Relaxed point defects in SrZn2O3 (Immm)

Each is one defect in a periodic cell, named by the atoms that it adds and removes. Nearby atoms may have rearranged, and its site needn't be the most stable one. Unless it was free, the lattice is the bulk crystal's, which may come from another functional.

One interstitial H atom (HO27Sr9Zn18, charge +1), loosely relaxed in r2SCAN:
55
Lattice="4.9834 6.3905 5.2158 -4.9834 6.3905 5.2158 4.9834 -6.3905 5.2158" pbc="T T T"
Zn -1.611 2.13 1.941
Zn 1.69 -2.16 1.984
O 1.669 0.012 2.025
Zn 1.639 2.129 2.007
Zn 0.009 0.002 3.23
O 0.001 2.128 3.185
O 3.744 -4.264 5.216
Sr 1.659 -2.066 5.215
Sr 4.968 -1.867 5.215
O 3.305 0.058 5.215
Sr -1.653 2.13 5.216
Sr 1.661 2.132 5.214
O 3.306 4.203 5.215
O 0.004 4.299 5.215
Sr 4.973 6.123 5.215
Sr -1.645 6.314 5.214
Sr 1.653 6.325 5.215
O 6.653 -2.144 7.239
Zn 0.008 0.002 7.2
Zn 3.306 0.026 7.203
Zn 6.674 0.028 7.2
O 0.002 2.129 7.246
Zn 3.306 4.233 7.202
Zn 0.009 4.256 7.199
Zn 0.01 8.52 7.167
O 3.327 -2.114 7.257
O 3.326 2.129 7.32
O 6.679 2.129 7.345
O 0.012 6.373 7.306
O 3.326 6.372 7.255
O 4.994 -0.017 8.34
O 4.995 4.275 8.342
O -1.658 8.52 8.325
O 1.694 8.519 8.301
Zn 1.691 -2.16 8.447
Zn 4.994 -2.135 8.447
O 1.668 0.012 8.405
Zn 1.64 2.129 8.424
O 1.669 4.246 8.406
O -1.658 4.276 8.389
Zn -1.677 6.416 8.443
Zn 1.691 6.419 8.446
Zn -1.609 2.13 8.49
Zn 4.995 2.13 8.479
H 0.261 2.133 10.43
O 1.314 2.13 10.431
O 4.96 2.13 10.431
Sr 3.337 4.335 10.431
O 1.68 6.447 10.431
O 4.987 6.35 10.431
Sr 0.007 8.522 10.431
O 1.681 10.592 10.431
O 4.996 4.275 12.521
O 3.325 6.373 13.607
Zn 3.307 4.234 13.659

One interstitial H atom (HO27Sr9Zn18, charge -1), loosely relaxed in r2SCAN:
55
Lattice="4.9834 6.3905 5.2158 -4.9834 6.3905 5.2158 4.9834 -6.3905 5.2158" pbc="T T T"
Zn 1.658 2.083 1.985
O 1.66 -0.062 2.114
O -0.005 2.092 3.13
O -0.328 4.247 5.11
O 3.639 4.248 5.111
O 0.021 -0.013 5.21
O 3.3 -0.002 5.21
Sr 1.656 2.111 5.209
Sr -1.687 6.346 5.224
Sr 1.661 6.364 5.203
Sr 4.952 -2.148 5.259
H 1.661 4.235 6.375
Zn 0.115 4.235 7.124
Zn 3.202 4.237 7.129
Zn 0.017 -0.008 7.173
Zn 3.299 -0.007 7.174
Zn 6.639 0.01 7.192
Zn 6.64 4.238 7.191
Zn 0.014 8.484 7.184
Zn 3.303 8.486 7.186
O 6.644 -2.15 7.306
O 3.294 -2.15 7.255
O 0.024 2.108 7.297
O 3.296 2.11 7.297
O 6.644 2.153 7.335
O 0.024 6.366 7.291
O 3.291 6.368 7.293
O 4.974 -0.001 8.338
O -1.607 4.239 8.342
O -1.661 8.484 8.345
Zn 4.949 -2.15 8.437
O 1.657 -0.022 8.361
O 4.924 4.24 8.35
O 1.657 8.508 8.366
Zn -1.635 2.129 8.473
Zn 4.955 2.13 8.471
Zn 1.66 2.163 8.52
Zn -1.636 6.349 8.462
Zn 1.656 6.325 8.517
Zn 4.954 6.351 8.46
O 1.659 4.244 8.725
O 4.992 2.106 10.436
O 8.292 2.096 10.436
Sr 6.659 4.24 10.42
Sr 0.013 8.538 10.443
Sr 3.305 8.534 10.44
O 1.66 10.629 10.44
Sr 0.02 12.732 10.443
O 1.656 2.025 10.482
Sr 3.332 4.247 10.469
O 1.658 6.473 10.477
O 5.007 4.239 12.465
O 3.326 6.388 13.549
Zn 3.353 4.24 13.653
Zn 6.642 4.242 13.695

One interstitial H atom (HO72Sr24Zn48, atomic moments summing to 0.8 μB), relaxed in r2SCAN:
145
Lattice="-9.9667 8.5206 0 -9.9667 -8.5206 0 0 8.5206 10.4315" pbc="T T T"
O -11.634 -6.382 0.005
Sr -13.289 -4.239 0.012
O -14.933 -2.129 0.011
O -11.643 -2.13 0.01
Sr -13.289 -0.02 0.012
O -14.943 2.122 0.004
O -11.633 2.123 0.005
O -4.977 2.138 0.004
H -13.291 6.391 0.989
Zn -8.288 -2.132 1.947
Zn -4.913 -2.13 1.945
Zn -11.698 6.39 1.945
Zn -8.323 6.39 1.948
Zn -14.956 -2.128 1.976
Zn -11.621 -2.131 1.976
Zn -18.273 2.13 1.951
Zn -14.952 2.116 1.974
Zn -11.625 2.117 1.974
Zn -8.306 2.129 1.951
Zn -4.985 2.144 1.973
Zn -1.659 2.144 1.974
O -11.628 -4.254 2.078
O -8.3 -4.261 2.063
O -14.951 -0.005 2.078
O -11.628 -0.006 2.078
O -8.3 -0.001 2.063
O -4.962 0.002 2.064
O -14.928 4.258 2.064
O -11.65 4.259 2.064
O -8.312 4.26 2.064
O -4.984 4.267 2.077
O -11.651 8.523 2.064
O -8.312 8.52 2.063
O -9.951 -2.131 3.145
O -6.611 -2.13 3.107
O -16.613 2.134 3.14
O -13.288 2.12 3.149
O -9.964 2.133 3.141
O -6.647 2.127 3.14
O -3.322 2.141 3.149
O -10 6.39 3.108
O -6.659 6.391 3.145
O -9.965 10.647 3.141
Zn -9.957 -4.259 3.248
O -13.289 -2.13 3.158
Zn -16.622 -0.001 3.248
Zn -9.957 -0.003 3.248
Zn -6.63 -0.013 3.237
Zn -16.595 4.273 3.237
Zn -9.983 4.273 3.237
Zn -6.654 4.262 3.246
Zn -9.983 8.508 3.237
Zn -13.288 -0.005 3.269
Zn -3.323 0.004 3.277
Zn -13.29 4.257 3.278
Zn -3.323 4.267 3.269
O -13.289 6.391 3.313
Sr -11.627 -2.131 5.218
Sr -8.304 -2.131 5.202
O -13.289 0.003 5.229
O -9.966 0.004 5.209
O -6.647 -0.012 5.203
Sr -14.95 2.133 5.219
Sr -11.628 2.134 5.219
Sr -8.306 2.131 5.199
Sr -4.984 2.126 5.218
O -13.289 4.218 5.239
O -16.614 4.271 5.204
O -9.964 4.272 5.203
O -6.646 4.256 5.208
O -3.322 4.258 5.229
O 0.001 4.256 5.209
Sr -14.955 6.391 5.234
Sr -11.623 6.39 5.234
Sr -8.307 6.39 5.202
Sr -4.984 6.391 5.217
O -9.965 8.51 5.203
O -6.646 8.525 5.209
O -13.29 8.564 5.239
Sr -11.628 10.648 5.219
Sr -8.306 10.651 5.2
Zn -9.971 0.006 7.168
Zn -3.322 4.244 7.188
Zn -16.62 4.271 7.167
Zn -13.29 4.263 7.196
Zn -9.957 4.27 7.167
Zn -6.639 4.252 7.167
Zn -16.621 8.509 7.167
Zn -13.289 8.519 7.196
Zn -9.957 8.509 7.167
Zn -6.64 8.526 7.168
Zn -3.322 8.537 7.188
Zn -9.971 12.773 7.169
O -9.969 -2.131 7.264
O -13.29 2.135 7.309
O -9.967 2.14 7.274
O -6.645 2.119 7.274
O -16.618 6.39 7.291
O -13.289 6.391 7.298
O -9.961 6.39 7.29
O -6.643 6.389 7.263
O -3.322 6.39 7.292
O -13.289 10.646 7.309
O -9.966 10.64 7.274
O -6.645 10.661 7.274
O -11.626 0.012 8.361
O -8.314 0.001 8.353
O -4.984 4.249 8.361
O -14.959 4.268 8.366
O -11.618 4.268 8.366
O -8.297 4.258 8.352
Zn -4.984 6.39 8.448
Zn -1.661 6.39 8.448
O -14.959 8.513 8.366
O -11.618 8.513 8.366
O -8.297 8.521 8.352
O -4.985 8.531 8.361
O -11.626 12.769 8.362
O -8.313 12.779 8.353
Zn -8.306 2.129 8.456
Zn -11.614 2.15 8.467
Zn -18.288 6.389 8.463
Zn -14.957 6.391 8.48
Zn -11.62 6.39 8.48
Zn -8.29 6.388 8.46
Zn -14.963 10.63 8.467
Zn -11.614 10.631 8.468
Zn -8.306 10.649 8.457
Zn -4.997 10.671 8.467
Sr -9.959 0.006 10.427
O -8.306 2.13 10.421
Sr -9.966 4.27 10.429
Sr -6.651 4.254 10.427
O -8.363 6.39 10.42
O -5.179 6.39 10.389
Sr -16.612 8.51 10.429
Sr -9.966 8.509 10.429
Sr -6.652 8.525 10.427
Sr -3.322 8.643 10.415
O -8.306 10.65 10.421
Sr -13.289 12.658 10.415
Sr -9.959 12.775 10.428
Sr -6.645 12.791 10.429
O -11.434 14.911 10.39
O -8.247 14.911 10.422

One interstitial Li atom (LiO27Sr9Zn18, charge +1), loosely relaxed in r2SCAN:
55
Lattice="4.9834 6.3905 5.2158 -4.9834 6.3905 5.2158 4.9834 -6.3905 5.2158" pbc="T T T"
Zn 1.677 2.124 1.946
Zn -1.614 2.131 1.993
O 1.678 0 2.066
Zn 0.015 -0.018 3.24
O 0.039 2.103 3.182
O 3.344 -4.243 5.222
Sr 4.997 -2.149 5.242
O 3.344 -0.073 5.224
Sr 1.675 1.757 5.174
O 0.041 4.266 5.258
O 3.295 4.268 5.259
Li 1.668 4.18 6.035
Zn 3.374 -0.045 7.208
Zn 6.658 -0.03 7.159
O 3.364 2.105 7.246
Zn 6.656 4.239 7.166
Zn -0.191 4.251 7.231
Zn 3.541 4.251 7.226
Zn -0.021 8.52 7.21
O 3.366 -2.153 7.339
O 6.664 -2.151 7.29
O -0.007 2.111 7.251
O 6.659 2.1 7.272
O -0.015 6.387 7.272
O 3.369 6.389 7.275
O 1.675 4.241 8.103
O 1.675 -0.003 8.328
O 1.674 8.491 8.339
O 5.02 -0.006 8.385
Zn 1.68 2.135 8.416
O -1.716 4.237 8.414
O 5.062 4.235 8.415
Zn 1.675 6.349 8.424
O -1.67 8.494 8.401
Zn 5.042 -2.153 8.509
Zn 4.993 2.104 8.453
Zn -1.644 6.371 8.457
Sr 0.021 0.003 10.412
Sr 3.334 -0.01 10.41
Sr 6.664 0.271 10.397
O 4.989 2.15 10.44
O 1.677 2.157 10.393
Sr 3.327 4.238 10.446
O 1.677 6.325 10.396
O 4.987 6.313 10.438
Sr 0.027 8.478 10.412
Sr 3.335 8.494 10.413
O 1.667 10.638 10.432
Sr 6.666 4.228 10.468
Zn 4.965 6.347 12.421
O 4.965 4.238 12.548
O 3.318 6.387 13.595
Zn 3.297 4.239 13.726
Zn 6.657 4.239 13.686
Zn 3.34 8.496 13.668

One interstitial Na atom (NaO27Sr9Zn18, charge +1), loosely relaxed in r2SCAN:
55
Lattice="4.9834 6.3905 5.2158 -4.9834 6.3905 5.2158 4.9834 -6.3905 5.2158" pbc="T T T"
Zn 1.661 -2.117 1.954
Zn -1.626 2.148 2.005
Zn 1.661 2.145 1.987
O 1.662 0.02 2.144
O 0.025 2.107 3.235
Sr 1.668 1.429 5.113
O 3.34 -4.25 5.222
Sr 5.008 -2.144 5.244
O 3.372 -0.176 5.219
Sr -1.684 2.198 5.207
O -3.323 4.308 5.218
O -0.2 4.411 5.235
O 3.522 4.416 5.236
Na 1.662 3.703 5.927
Zn 3.375 -0.043 7.198
Zn 6.644 0.02 7.158
O 0.028 2.16 7.159
O 3.297 2.159 7.16
Zn -0.184 4.348 7.235
Zn 3.506 4.347 7.236
Zn -0.036 8.538 7.221
O 3.35 -2.153 7.342
O 6.646 2.15 7.261
O -0.003 6.428 7.295
O 3.326 6.429 7.295
O 6.646 -2.138 7.351
O 1.661 4.271 8.216
O 1.661 0.04 8.284
O 4.996 0.055 8.352
Zn -1.637 2.13 8.427
Zn 4.96 2.13 8.428
Zn 1.663 2.164 8.417
O -1.713 4.227 8.41
O 5.035 4.226 8.411
O -1.686 8.5 8.45
O 1.661 8.526 8.354
Zn 1.662 -2.116 8.478
Zn 5.002 -2.123 8.519
Zn -1.61 6.363 8.454
Zn 1.661 6.392 8.478
Zn 4.934 6.361 8.453
Sr 0.025 0.046 10.411
Sr 3.3 0.048 10.411
Sr 6.642 0.228 10.417
O 4.969 2.143 10.439
O 1.659 2.16 10.42
O 4.934 6.215 10.435
O 1.664 6.339 10.427
Sr 0.019 8.585 10.422
Sr 6.648 4.14 10.457
Sr 3.295 4.24 10.459
Zn 4.931 6.348 12.414
O 4.957 4.238 12.557
O 3.309 6.446 13.568
Zn 3.306 4.268 13.735

One interstitial Cu atom (CuO27Sr9Zn18, charge +1), loosely relaxed in r2SCAN:
55
Lattice="4.9834 6.3905 5.2158 -4.9834 6.3905 5.2158 4.9834 -6.3905 5.2158" pbc="T T T"
Zn 1.683 -2.152 1.972
Zn -1.596 2.146 2.018
Zn 1.673 2.084 1.987
O 1.678 -0.03 2.132
O 0.034 2.085 3.208
O 3.385 -4.177 5.235
Sr 1.688 -2.165 5.226
O 3.378 -0.131 5.231
Sr 1.68 1.599 5.231
O -0.141 4.239 5.229
Cu 1.673 4.235 5.23
O 3.488 4.239 5.229
Sr -4.955 6.359 5.233
Sr -1.658 6.365 5.231
Zn 3.39 -0.057 7.229
Zn 6.664 0.004 7.204
Zn 0.045 4.24 7.238
Zn 3.312 4.241 7.239
Zn -0.036 8.534 7.227
O 3.355 -2.151 7.34
O 6.657 -2.153 7.252
O 0.035 2.086 7.256
O 3.318 2.088 7.259
O 6.662 2.116 7.348
O 0.039 6.389 7.258
O 3.319 6.391 7.255
O 1.673 -0.028 8.326
O -1.622 4.24 8.338
O 4.982 4.238 8.341
O 1.673 8.506 8.332
Zn 5.025 -2.154 8.438
O 5.02 -0.001 8.42
Zn 4.95 2.148 8.448
O 1.678 4.239 8.422
Zn -1.592 6.332 8.448
Zn 4.949 6.328 8.445
O -1.666 8.476 8.419
Zn 1.673 2.083 8.477
Zn -1.592 2.151 8.452
Zn 1.68 6.393 8.479
Sr 6.661 0.504 10.448
O 1.67 2.051 10.448
O 4.949 2.215 10.446
Sr 0.024 4.237 10.441
Sr 3.314 4.235 10.441
O 4.958 6.256 10.444
O 1.675 6.423 10.45
Sr 0.023 8.506 10.449
Sr 3.328 8.503 10.449
O 1.667 10.628 10.445
Zn 4.945 6.325 12.441
O 4.977 4.235 12.547
O 3.321 6.39 13.639
Zn 3.307 4.236 13.651
Zn 6.656 4.24 13.704

One interstitial Cu atom (CuO27Sr9Zn18, charge +3), loosely relaxed in r2SCAN:
55
Lattice="4.9834 6.3905 5.2158 -4.9834 6.3905 5.2158 4.9834 -6.3905 5.2158" pbc="T T T"
Zn 1.67 -2.129 1.953
Zn -1.637 2.125 2.024
Zn 1.673 2.066 1.965
O 1.67 -0.042 2.284
O 0.015 2.084 3.173
Sr 1.666 1.274 4.898
O 3.472 -0.219 5.217
O -3.311 4.404 5.231
O 0.274 4.486 5.175
O 3.083 4.483 5.181
O 3.342 -4.23 5.277
Sr 5.038 -2.197 5.299
Cu 1.675 3.531 5.925
O 0.348 2.432 6.756
O 3.003 2.424 6.758
Zn 3.342 -0.124 7.167
Zn 6.663 0.006 7.184
O 6.653 2.167 7.237
Zn -0.001 8.514 7.239
O 6.66 -2.104 7.33
Zn -0.066 4.366 7.314
Zn 3.411 4.362 7.321
O 0.036 6.366 7.298
O 3.312 6.365 7.291
O 3.354 -2.144 7.442
O 1.669 0.154 8.195
O 4.92 0.199 8.286
Zn 1.672 2.15 8.405
O -1.654 4.13 8.389
O 4.998 4.129 8.395
Zn -1.546 6.279 8.446
Zn 4.886 6.28 8.449
O -1.652 8.474 8.392
O 1.672 8.488 8.376
Zn 5.052 -2.213 8.481
Zn 5.089 2.151 8.513
O 1.671 4.225 8.463
Zn 1.678 6.369 8.527
Sr 0.012 0.044 10.39
Sr 3.334 0.044 10.393
O 1.671 2.028 10.435
O 4.856 6.166 10.434
Sr 0.038 8.433 10.439
Sr 3.317 8.434 10.438
Sr 6.653 0.235 10.468
O 4.984 2.163 10.492
Sr 6.66 4.124 10.506
Sr 3.284 4.192 10.51
O 1.676 6.406 10.459
Zn 4.979 6.266 12.382
O 4.973 4.247 12.658
O 3.408 6.596 13.505
Zn 3.279 4.173 13.703
Zn 3.23 8.545 13.732
Zn 6.656 4.2 13.752

One interstitial Cu atom (CuO27Sr9Zn18, charge +2, atomic moments summing to 0.9 μB), loosely relaxed in r2SCAN:
55
Lattice="4.9834 6.3905 5.2158 -4.9834 6.3905 5.2158 4.9834 -6.3905 5.2158" pbc="T T T"
Zn 1.672 -2.135 1.948
Zn -1.631 2.136 1.991
Zn 1.669 2.102 1.963
O 1.675 -0.02 2.206
O 0.018 2.095 3.179
Sr 1.672 1.354 4.957
O 3.362 -4.25 5.232
O 3.434 -0.196 5.208
O -3.31 4.327 5.214
O 0.163 4.412 5.224
O 3.187 4.409 5.227
Sr 5.023 -2.166 5.274
Cu 1.673 3.558 6.042
O 0.199 2.286 6.994
O 3.163 2.278 7.003
Zn 3.352 -0.081 7.171
Zn 6.655 0.02 7.166
Zn -0.016 8.526 7.21
O 6.657 -2.118 7.319
O 6.658 2.152 7.252
Zn -0.107 4.36 7.307
Zn 3.453 4.362 7.306
O 0.021 6.385 7.283
O 3.326 6.386 7.281
O 3.367 -2.152 7.389
O 1.669 0.058 8.258
O 4.953 0.115 8.314
O 1.669 8.504 8.337
Zn -1.656 2.136 8.446
Zn 1.677 2.127 8.432
Zn 5.002 2.135 8.442
O -1.684 4.173 8.396
O 5.03 4.175 8.396
O 1.673 4.262 8.41
Zn -1.567 6.32 8.442
Zn 4.916 6.322 8.439
O -1.663 8.483 8.396
Zn 5.047 -2.171 8.495
Zn 1.674 6.395 8.495
Sr 0.011 0.029 10.405
Sr 3.334 0.027 10.405
Sr 6.653 0.191 10.424
O 1.673 2.062 10.425
O 4.965 2.142 10.448
O 4.896 6.194 10.422
O 1.674 6.418 10.439
Sr 0.031 8.498 10.418
Sr 3.315 8.5 10.418
Sr 6.656 4.118 10.464
Sr 3.304 4.227 10.489
Zn 4.973 6.312 12.384
O 4.958 4.24 12.606
O 3.373 6.51 13.529
Zn 3.282 4.216 13.715
Zn 6.655 4.241 13.702

One interstitial N atom (NO27Sr9Zn18, charge -3), loosely relaxed in r2SCAN:
55
Lattice="4.9834 6.3905 5.2158 -4.9834 6.3905 5.2158 4.9834 -6.3905 5.2158" pbc="T T T"
O 1.641 0.007 2.021
Zn 1.667 2.205 2.026
Zn -1.624 2.251 2.053
O 0.022 2.084 3.205
Zn 3.108 4.295 3.709
Zn 0.329 4.273 3.755
O 3.391 -4.178 5.238
Sr 4.977 -2.113 5.247
O 3.38 -0.103 5.227
Sr 1.676 1.743 5.236
O 4.378 4.387 5.163
N 1.749 4.22 5.268
O -0.889 4.333 5.253
Zn 0.343 4.276 6.743
Zn 3.198 4.3 6.737
Zn 6.61 4.24 7.077
Zn 6.639 -0.036 7.25
O 3.293 2.04 7.246
O -0.008 6.415 7.234
O 3.314 6.43 7.24
Zn -0.074 8.606 7.237
O 3.182 -2.136 7.263
O 6.643 -2.119 7.314
Zn 3.356 -0.133 7.269
O 0.021 2.047 7.264
O 6.618 2.031 7.408
O 4.915 4.249 8.298
O 1.635 8.41 8.28
O 4.977 -0.009 8.447
Zn -1.618 2.241 8.423
Zn 1.669 2.211 8.43
Zn 4.907 2.205 8.421
O -1.804 4.252 8.422
O 1.596 4.27 8.41
Zn -1.623 6.26 8.406
Zn 1.657 6.341 8.434
Zn 4.935 6.292 8.41
O -1.689 8.442 8.424
O 1.651 0.002 8.451
Sr 0.017 0.232 10.439
Sr 6.66 0.358 10.448
O 1.677 2.218 10.449
O 4.909 2.202 10.427
Sr 6.615 4.239 10.448
Sr 3.295 4.278 10.444
O 4.973 6.262 10.431
Sr 0.046 8.448 10.44
Sr 3.289 0.124 10.451
O 1.677 6.345 10.455
Sr 3.333 8.444 10.454
O 1.725 10.155 10.457
O 4.997 4.248 12.499
Zn 4.938 6.275 12.483
O 3.312 6.435 13.645
Zn 6.588 4.241 13.831

One interstitial N atom (NO27Sr9Zn18, charge +1, atomic moments summing to 1.6 μB), loosely relaxed in r2SCAN:
55
Lattice="4.9834 6.3905 5.2158 -4.9834 6.3905 5.2158 4.9834 -6.3905 5.2158" pbc="T T T"
Zn 1.638 2.109 1.994
O 1.619 -0.001 2.093
O -0.05 2.095 3.144
O 4.233 4.233 4.965
Sr 4.948 -2.157 5.232
O 3.296 -0.044 5.228
Sr 1.566 1.955 5.227
O -3.076 4.238 5.233
O 0.086 4.236 5.238
Sr -1.678 6.338 5.235
N 3.017 4.243 5.39
Zn 3.267 -0.056 7.208
Zn 6.624 -0.028 7.21
Zn -0.04 4.239 7.183
Zn 6.596 4.237 7.151
Zn -0.045 8.496 7.201
Zn 3.271 8.539 7.216
O 6.579 -2.154 7.266
O 3.288 -2.148 7.325
O -0.054 2.081 7.324
O 6.61 2.081 7.312
O 3.279 2.155 7.256
O 3.281 6.329 7.256
O -0.051 6.389 7.327
Zn 3.253 4.241 7.403
O 1.621 0 8.375
O 4.93 -0.006 8.352
O -1.706 4.233 8.353
O 1.579 4.24 8.424
O 4.966 4.239 8.377
O 1.617 8.477 8.375
O -1.707 8.559 8.429
Zn 4.958 -2.15 8.507
Zn 1.632 2.111 8.471
Zn 4.937 2.11 8.468
Zn -1.718 6.331 8.466
Zn 1.635 6.372 8.472
Zn 4.936 6.373 8.47
Sr 6.539 0.135 10.438
O 1.667 2.139 10.447
O 4.961 2.122 10.44
Sr 3.296 4.237 10.434
Sr 6.612 4.236 10.435
O 1.669 6.336 10.447
O 4.963 6.358 10.441
Sr 3.3 8.53 10.449
Sr 0.034 0.25 10.456
O 8.278 2.125 10.452
Sr 0.031 8.228 10.463
Zn 4.942 6.363 12.419
O 5.004 4.235 12.457
Zn 3.303 4.235 13.464
O 3.279 6.299 13.646
Zn 6.602 4.236 13.738
Zn 3.272 8.529 13.692

One interstitial N atom (NO27Sr9Zn18, charge -2, atomic moments summing to 0.8 μB), loosely relaxed in r2SCAN:
55
Lattice="4.9834 6.3905 5.2158 -4.9834 6.3905 5.2158 4.9834 -6.3905 5.2158" pbc="T T T"
Zn -1.616 2.221 2.032
Zn 1.663 2.152 2.01
O 1.648 0.008 2.074
O 0.019 2.09 3.208
Zn 0.305 4.259 3.605
Zn 3.164 4.263 3.55
O 3.401 -4.2 5.23
Sr 4.985 -2.13 5.231
O 3.386 -0.089 5.235
Sr 1.676 1.729 5.23
N 1.721 4.246 5.223
O -0.722 4.271 5.227
O 4.131 4.293 5.232
Zn 0.309 4.259 6.845
Zn 3.156 4.263 6.903
Zn 6.61 4.247 7.145
Zn 3.371 -0.108 7.249
Zn 6.643 -0.025 7.224
O 0.009 6.396 7.248
Zn -0.072 8.583 7.235
O 3.237 -2.139 7.274
O 6.64 -2.136 7.28
O 0.025 2.095 7.253
O 3.295 2.064 7.257
O 3.303 6.433 7.26
O 6.626 2.074 7.354
O 4.932 4.25 8.339
O 1.636 8.466 8.324
O 1.643 0.011 8.388
O 4.994 0.008 8.431
Zn -1.61 2.223 8.427
Zn 4.915 2.188 8.44
O -1.752 4.25 8.411
O 1.657 4.256 8.391
Zn -1.611 6.278 8.434
Zn 4.928 6.311 8.435
O -1.688 8.449 8.423
Zn 1.665 2.155 8.458
Zn 1.657 6.365 8.455
Sr 3.278 0.023 10.447
Sr 0.025 0.107 10.448
Sr 6.655 0.375 10.447
O 1.672 2.162 10.449
O 4.929 2.207 10.447
Sr 6.634 4.25 10.448
Sr 3.296 4.26 10.446
O 4.962 6.276 10.446
O 1.674 6.35 10.447
Sr 0.058 8.468 10.448
Sr 3.27 8.5 10.448
O 1.701 10.48 10.449
Zn 4.924 6.311 12.454
O 4.931 4.252 12.561
O 3.304 6.434 13.635
Zn 6.612 4.25 13.753

One interstitial N atom (NO72Sr24Zn48, charge -1), relaxed in r2SCAN:
145
Lattice="-9.9667 8.5206 0 -9.9667 -8.5206 0 0 8.5206 10.4315" pbc="T T T"
O -9.986 -6.392 0
N -8.429 -6.392 0
Sr -6.693 -4.247 0
Sr -13.34 -4.121 0
Sr -9.957 -4.006 0
O -5.071 -2.182 0
O -15.038 -2.08 0
O -8.345 -2.058 0
O -11.696 -2.046 0
Sr -3.373 -0.141 0
Sr -16.66 -0.013 0
Sr -13.34 0.019 0
Sr -10.019 0.041 0
Sr -6.694 -0.008 0
O -15.098 2.129 0
O -11.774 2.128 0
O -8.55 2.128 0
O -5.471 2.129 0
O -2.57 2.129 -0.001
Sr -13.34 4.238 0
Sr -10.019 4.217 0
Sr -6.695 4.266 0
O -11.695 6.304 0
O -8.345 6.316 0
Sr -9.956 8.264 0
Zn -1.606 2.129 1.722
Zn -18.266 2.13 1.947
Zn -4.939 2.129 1.875
O -11.613 -4.236 2.024
Zn -14.971 -2.12 1.972
Zn -11.644 -2.094 1.98
Zn -8.304 -2.091 1.985
Zn -5.003 -2.142 1.973
Zn -14.995 2.129 1.977
Zn -11.665 2.129 1.979
Zn -8.308 2.127 1.954
Zn -8.304 6.349 1.984
Zn -11.644 6.352 1.98
O -11.613 8.494 2.024
O -8.301 -4.181 2.103
O -14.965 0.01 2.087
O -11.645 0.027 2.086
O -8.31 0.012 2.088
O -4.97 -0.018 2.053
O -14.965 4.247 2.087
O -11.645 4.231 2.086
O -8.31 4.244 2.086
O -4.97 4.277 2.053
O -8.301 8.439 2.103
O -13.3 -2.121 3.144
O -6.638 2.129 3.133
O -3.328 2.129 3.123
O -13.299 6.379 3.144
O -9.973 10.65 3.11
Zn -9.978 -4.278 3.226
O -9.988 -2.1 3.152
O -6.64 -2.108 3.172
Zn -6.623 0.025 3.245
Zn -3.296 0.03 3.221
O -16.648 2.129 3.165
O -13.329 2.129 3.171
O -9.985 2.129 3.161
Zn -6.624 4.233 3.244
Zn -3.296 4.229 3.22
O -9.988 6.358 3.151
O -6.64 6.366 3.171
Zn -9.978 8.536 3.225
Zn -16.624 -0.012 3.27
Zn -13.304 0.013 3.276
Zn -9.977 0.021 3.274
Zn -13.304 4.245 3.276
Zn -9.976 4.237 3.273
Zn -16.624 4.27 3.271
Sr -11.63 10.649 5.139
O -9.956 -4.264 5.192
Sr -11.629 -2.132 5.216
Sr -8.308 -2.132 5.216
O -13.271 -0.01 5.239
O -9.957 0.001 5.24
O -6.628 0.008 5.21
Sr -8.31 2.129 5.223
Sr -4.982 2.129 5.178
O -16.594 4.25 5.222
O -13.27 4.269 5.238
O -9.956 4.256 5.24
O -6.627 4.251 5.21
O -3.303 4.269 5.193
Sr -14.944 6.39 5.216
Sr -11.629 6.388 5.215
Sr -8.307 6.389 5.216
Sr -4.977 6.39 5.216
O -13.271 8.51 5.193
O -9.957 8.522 5.191
O -6.628 8.528 5.221
Sr -8.31 10.649 5.209
Sr -14.95 2.129 5.253
Sr -11.63 2.129 5.292
Zn -9.978 0.016 7.207
Zn -16.591 4.233 7.187
Zn -13.263 4.229 7.211
Zn -9.978 4.243 7.206
Zn -3.336 4.245 7.155
Zn -6.656 4.27 7.161
Zn -16.624 8.509 7.161
Zn -13.303 8.533 7.155
Zn -9.977 8.541 7.158
Zn -6.623 8.546 7.187
Zn -3.296 8.551 7.211
Zn -9.976 12.758 7.159
O -9.988 -2.163 7.28
O -13.295 2.129 7.308
O -9.974 2.129 7.322
O -6.682 2.129 7.267
O -16.607 6.366 7.26
O -13.3 6.399 7.288
O -9.989 6.42 7.279
O -6.64 6.412 7.26
O -3.333 6.379 7.288
O -13.329 10.65 7.26
O -9.985 10.649 7.27
O -6.638 10.649 7.299
O -8.3 -0.081 8.329
O -4.997 4.247 8.344
O -8.3 4.339 8.328
O -14.964 8.531 8.344
O -11.644 8.547 8.345
O -8.31 8.533 8.344
O -11.644 12.752 8.346
O -8.31 12.765 8.345
O -11.613 -0.026 8.408
O -14.936 4.276 8.378
O -11.613 4.285 8.407
Zn -18.271 6.349 8.447
Zn -8.304 6.429 8.446
O -4.969 8.503 8.378
Zn -8.3 2.13 8.485
Zn -14.971 6.4 8.459
Zn -11.644 6.426 8.451
Zn -5.003 6.378 8.459
Zn -1.677 6.352 8.452
Zn -14.995 10.65 8.455
Zn -11.665 10.65 8.452
Zn -8.308 10.647 8.477
Zn -4.939 10.65 8.556
Zn -11.574 2.129 8.708
